Relaxed crystal structures

NaAlTe2 (P-4m2), relaxed in r2SCAN+rVV10:
{"group": "P-4m2", "cell": {"a": 4.261, "c": 7.414}, "sites": [["Al", "1a", 0, 0, 0], ["Na", "1c", 0.5, 0.5, 0.5], ["Te", "2g", 0, 0.5, 0.2095]]}

LiAgAl2Te4 (I-42m), relaxed in r2SCAN+rVV10:
{"group": "I-42m", "cell": {"a": 6.033, "c": 13.042}, "sites": [["Ag", "2a", 0, 0, 0], ["Li", "2b", 0, 0, 0.5], ["Al", "4d", 0, 0.5, 0.25], ["Te", "8i", 0.2557, 0.2557, 0.1309]]}

NaAgAl2Te4 (I-4), relaxed in r2SCAN+rVV10:
{"group": "I-4", "cell": {"a": 6.635, "c": 11.576}, "sites": [["Na", "2a", 0, 0, 0], ["Ag", "2c", 0, 0.5, 0.25], ["Al", "2b", 0, 0, 0.5], ["Al", "2d", 0, 0.5, 0.75], ["Te", "8g", 0.2857, 0.2597, 0.1299]]}

Zn3Al2Sb2Te3 (Imm2), relaxed in r2SCAN+rVV10:
{"group": "Imm2", "cell": {"a": 4.326, "b": 21.602, "c": 6.109}, "sites": [["Zn", "2a", 0, 0, 0], ["Zn", "4d", 0, 0.3971, -0.0186], ["Al", "4d", 0, 0.201, -0.0223], ["Te", "2b", 0, 0.5, 0.7458], ["Te", "4d", 0, 0.0978, 0.7368], ["Sb", "4d", 0, 0.301, 0.7266]]}

Bi2Mg3Al2Te3 (Imm2), relaxed in r2SCAN:
{"group": "Imm2", "cell": {"a": 4.518, "b": 22.742, "c": 6.452}, "sites": [["Mg", "2a", 0, 0, 0], ["Mg", "4d", 0, 0.3963, -0.0151], ["Al", "4d", 0, 0.2036, -0.0387], ["Te", "2b", 0, 0.5, 0.7514], ["Te", "4d", 0, 0.1012, 0.7456], ["Bi", "4d", 0, 0.299, 0.7041]]}
